Relaxed crystal structures

CsPrS2 (P63/mmc), relaxed in HSEsol:
{"group": "P6_3/mmc", "cell": {"a": 4.223, "c": 15.923}, "sites": [["Cs", "2c", "1/3", "2/3", 0.25], ["Pr", "2a", 0, 0, 0], ["S", "4f", "1/3", "2/3", 0.5951]]}

Cs17Pr18CuS36 (P3m1), relaxed in HSEsol:
{"group": "P3m1", "cell": {"a": 12.63, "c": 16.009}, "sites": [["Cu", "1a", 0, 0, 0.1113], ["Cs", "1b", "1/3", "2/3", 0.2528], ["Cs", "1c", "2/3", "1/3", 0.2505], ["Cs", "6e", 0.3241, 0.0005, 0.2521], ["Cs", "3d", 0.1118, 0.8882, 0.7469], ["Cs", "3d", 0.4437, 0.5563, 0.7486], ["Cs", "3d", 0.7774, 0.2226, 0.7476], ["Pr", "3d", 0.2222, 0.7778, 0.002], ["Pr", "3d", 0.5556, 0.4444, 0.0004], ["Pr", "3d", 0.8866, 0.1134, 0.993], ["Pr", "3d", 0.2222, 0.7778, 0.5004], ["Pr", "3d", 0.5554, 0.4446, 0.4995], ["Pr", "3d", 0.8895, 0.1105, 0.4989], ["S", "3d", 0.1041, 0.8959, 0.0942], ["S", "3d", 0.4446, 0.5554, 0.0965], ["S", "3d", 0.7785, 0.2215, 0.0931], ["S", "3d", 0.1122, 0.8878, 0.4079], ["S", "3d", 0.4445, 0.5555, 0.4045], ["S", "3d", 0.7777, 0.2223, 0.4047], ["S", "1a", 0, 0, 0.5956], ["S", "1b", "1/3", "2/3", 0.5964], ["S", "1c", "2/3", "1/3", 0.5949], ["S", "6e", 0.3344, 0.0007, 0.5957], ["S", "1a", 0, 0, 0.9004], ["S", "1b", "1/3", "2/3", 0.9094], ["S", "1c", "2/3", "1/3", 0.9051], ["S", "6e", 0.3337, -0.0033, 0.9043]]}

Cs17LiPr18S36 (P3m1), relaxed in HSEsol:
{"group": "P3m1", "cell": {"a": 12.638, "c": 15.984}, "sites": [["Li", "1a", 0, 0, 0.1409], ["Cs", "1b", "1/3", "2/3", 0.2526], ["Cs", "1c", "2/3", "1/3", 0.2504], ["Cs", "6e", 0.3266, 0.0005, 0.2519], ["Cs", "3d", 0.1116, 0.8884, 0.7473], ["Cs", "3d", 0.4438, 0.5562, 0.7489], ["Cs", "3d", 0.7776, 0.2224, 0.748], ["Pr", "3d", 0.2223, 0.7777, 0.0022], ["Pr", "3d", 0.5557, 0.4443, 0.0004], ["Pr", "3d", 0.8873, 0.1127, 0.9942], ["Pr", "3d", 0.2221, 0.7779, 0.5003], ["Pr", "3d", 0.5554, 0.4446, 0.4998], ["Pr", "3d", 0.8895, 0.1105, 0.4984], ["S", "3d", 0.1053, 0.8947, 0.095], ["S", "3d", 0.4447, 0.5553, 0.0965], ["S", "3d", 0.7785, 0.2215, 0.0934], ["S", "3d", 0.112, 0.888, 0.4068], ["S", "3d", 0.4446, 0.5554, 0.4047], ["S", "3d", 0.7775, 0.2225, 0.4047], ["S", "1a", 0, 0, 0.5952], ["S", "1b", "1/3", "2/3", 0.5962], ["S", "1c", "2/3", "1/3", 0.5952], ["S", "6e", 0.334, 0.0006, 0.5956], ["S", "1a", 0, 0, 0.9016], ["S", "1b", "1/3", "2/3", 0.9089], ["S", "1c", "2/3", "1/3", 0.9049], ["S", "6e", 0.3332, -0.0028, 0.9046]]}

Cs17Pr18AuS36 (P3m1), relaxed in HSEsol:
{"group": "P3m1", "cell": {"a": 12.645, "c": 16.006}, "sites": [["Au", "1a", 0, 0, 0.1196], ["Cs", "1b", "1/3", "2/3", 0.2519], ["Cs", "1c", "2/3", "1/3", 0.2508], ["Cs", "6e", 0.3256, 0.0005, 0.2525], ["Cs", "3d", 0.1114, 0.8886, 0.7471], ["Cs", "3d", 0.4443, 0.5557, 0.7479], ["Cs", "3d", 0.7773, 0.2227, 0.7477], ["Pr", "3d", 0.223, 0.777, 0], ["Pr", "3d", 0.5556, 0.4444, 0.0003], ["Pr", "3d", 0.8865, 0.1135, 0.9946], ["Pr", "3d", 0.2221, 0.7779, 0.5005], ["Pr", "3d", 0.5554, 0.4446, 0.4997], ["Pr", "3d", 0.8895, 0.1105, 0.4986], ["S", "3d", 0.1101, 0.8899, 0.0946], ["S", "3d", 0.4443, 0.5557, 0.095], ["S", "3d", 0.7784, 0.2216, 0.0935], ["S", "3d", 0.1123, 0.8877, 0.4078], ["S", "3d", 0.4445, 0.5555, 0.4048], ["S", "3d", 0.7776, 0.2224, 0.4049], ["S", "1a", 0, 0, 0.5953], ["S", "1b", "1/3", "2/3", 0.5965], ["S", "1c", "2/3", "1/3", 0.5949], ["S", "6e", 0.3342, 0.0007, 0.5956], ["S", "1a", 0, 0, 0.902], ["S", "1b", "1/3", "2/3", 0.9064], ["S", "1c", "2/3", "1/3", 0.9052], ["S", "6e", 0.3338, -0.0017, 0.9041]]}

Cs17Pr18AgS36 (P3m1), relaxed in HSEsol:
{"group": "P3m1", "cell": {"a": 12.649, "c": 15.988}, "sites": [["Ag", "1a", 0, 0, 0.1317], ["Cs", "1b", "1/3", "2/3", 0.2518], ["Cs", "1c", "2/3", "1/3", 0.2508], ["Cs", "6e", 0.3265, 0.0003, 0.2523], ["Cs", "3d", 0.1113, 0.8887, 0.7474], ["Cs", "3d", 0.4443, 0.5557, 0.7481], ["Cs", "3d", 0.7774, 0.2226, 0.7479], ["Pr", "3d", 0.223, 0.777, 0.0001], ["Pr", "3d", 0.5556, 0.4444, 0.0002], ["Pr", "3d", 0.8867, 0.1133, 0.9953], ["Pr", "3d", 0.2221, 0.7779, 0.5004], ["Pr", "3d", 0.5554, 0.4446, 0.4998], ["Pr", "3d", 0.8895, 0.1105, 0.4984], ["S", "3d", 0.1101, 0.8899, 0.0944], ["S", "3d", 0.4444, 0.5556, 0.095], ["S", "3d", 0.7783, 0.2217, 0.0937], ["S", "3d", 0.1122, 0.8878, 0.4073], ["S", "3d", 0.4445, 0.5555, 0.4048], ["S", "3d", 0.7775, 0.2225, 0.4049], ["S", "1a", 0, 0, 0.5952], ["S", "1b", "1/3", "2/3", 0.5963], ["S", "1c", "2/3", "1/3", 0.595], ["S", "6e", 0.334, 0.0007, 0.5955], ["S", "1a", 0, 0, 0.9039], ["S", "1b", "1/3", "2/3", 0.9061], ["S", "1c", "2/3", "1/3", 0.9052], ["S", "6e", 0.3337, -0.0015, 0.9042]]}

Cs17Pr18AuS36 (Amm2), relaxed in HSEsol:
{"group": "Amm2", "cell": {"a": 15.903, "b": 12.691, "c": 22.006}, "sites": [["Au", "2a", 0, 0, 0.0903], ["Cs", "2a", 0, 0, 0.335], ["Cs", "2a", 0, 0, 0.6651], ["Cs", "4d", 0, 0.1982, 0.1795], ["Cs", "4d", 0, 0.1785, 0.5006], ["Cs", "4d", 0, 0.1592, 0.841], ["Cs", "2b", 0.5, 0, 0.1107], ["Cs", "2b", 0.5, 0, 0.4431], ["Cs", "2b", 0.5, 0, 0.7776], ["Cs", "4e", 0.5, 0.1666, 0.2753], ["Cs", "4e", 0.5, 0.1692, 0.6114], ["Cs", "4e", 0.5, 0.1647, 0.9444], ["Pr", "4c", 0.2473, 0, 0.2237], ["Pr", "4c", 0.2508, 0, 0.5551], ["Pr", "4c", 0.25, 0, 0.8889], ["Pr", "8f", 0.2515, 0.1669, 0.3889], ["Pr", "8f", 0.2516, 0.1662, 0.7222], ["Pr", "8f", 0.2478, 0.169, 0.0533], ["S", "4c", 0.1442, 0, 0.1068], ["S", "4c", 0.1563, 0, 0.4445], ["S", "4c", 0.1554, 0, 0.7769], ["S", "8f", 0.1561, 0.168, 0.2791], ["S", "8f", 0.1566, 0.1647, 0.6111], ["S", "8f", 0.1587, 0.1683, 0.9427], ["S", "4c", 0.3433, 0, 0.0011], ["S", "4c", 0.3455, 0, 0.3308], ["S", "4c", 0.3466, 0, 0.6664], ["S", "8f", 0.3413, 0.1631, 0.1652], ["S", "8f", 0.3464, 0.1672, 0.5002], ["S", "8f", 0.3468, 0.1666, 0.8326]]}

Cs17Pr18CuS36 (Amm2), relaxed in HSEsol:
{"group": "Amm2", "cell": {"a": 15.844, "b": 12.686, "c": 21.997}, "sites": [["Cu", "2a", 0, 0, 0.0881], ["Cs", "2a", 0, 0, 0.3349], ["Cs", "2a", 0, 0, 0.6661], ["Cs", "4d", 0, 0.1913, 0.1767], ["Cs", "4d", 0, 0.1758, 0.5], ["Cs", "4d", 0, 0.1597, 0.8396], ["Cs", "2b", 0.5, 0, 0.1106], ["Cs", "2b", 0.5, 0, 0.4434], ["Cs", "2b", 0.5, 0, 0.7776], ["Cs", "4e", 0.5, 0.1662, 0.275], ["Cs", "4e", 0.5, 0.1701, 0.6113], ["Cs", "4e", 0.5, 0.1643, 0.945], ["Pr", "4c", 0.2457, 0, 0.2233], ["Pr", "4c", 0.2506, 0, 0.5551], ["Pr", "4c", 0.2496, 0, 0.8889], ["Pr", "8f", 0.2512, 0.1671, 0.3889], ["Pr", "8f", 0.2513, 0.1663, 0.7222], ["Pr", "8f", 0.2451, 0.1679, 0.0537], ["S", "4c", 0.136, 0, 0.1072], ["S", "4c", 0.1561, 0, 0.4444], ["S", "4c", 0.1556, 0, 0.777], ["S", "8f", 0.1552, 0.1684, 0.279], ["S", "8f", 0.1555, 0.1644, 0.6113], ["S", "8f", 0.1574, 0.1682, 0.9425], ["S", "4c", 0.3419, 0, 0.0017], ["S", "4c", 0.3449, 0, 0.3304], ["S", "4c", 0.3468, 0, 0.6663], ["S", "8f", 0.3404, 0.1626, 0.1649], ["S", "8f", 0.3454, 0.1683, 0.5006], ["S", "8f", 0.3469, 0.1666, 0.8327]]}
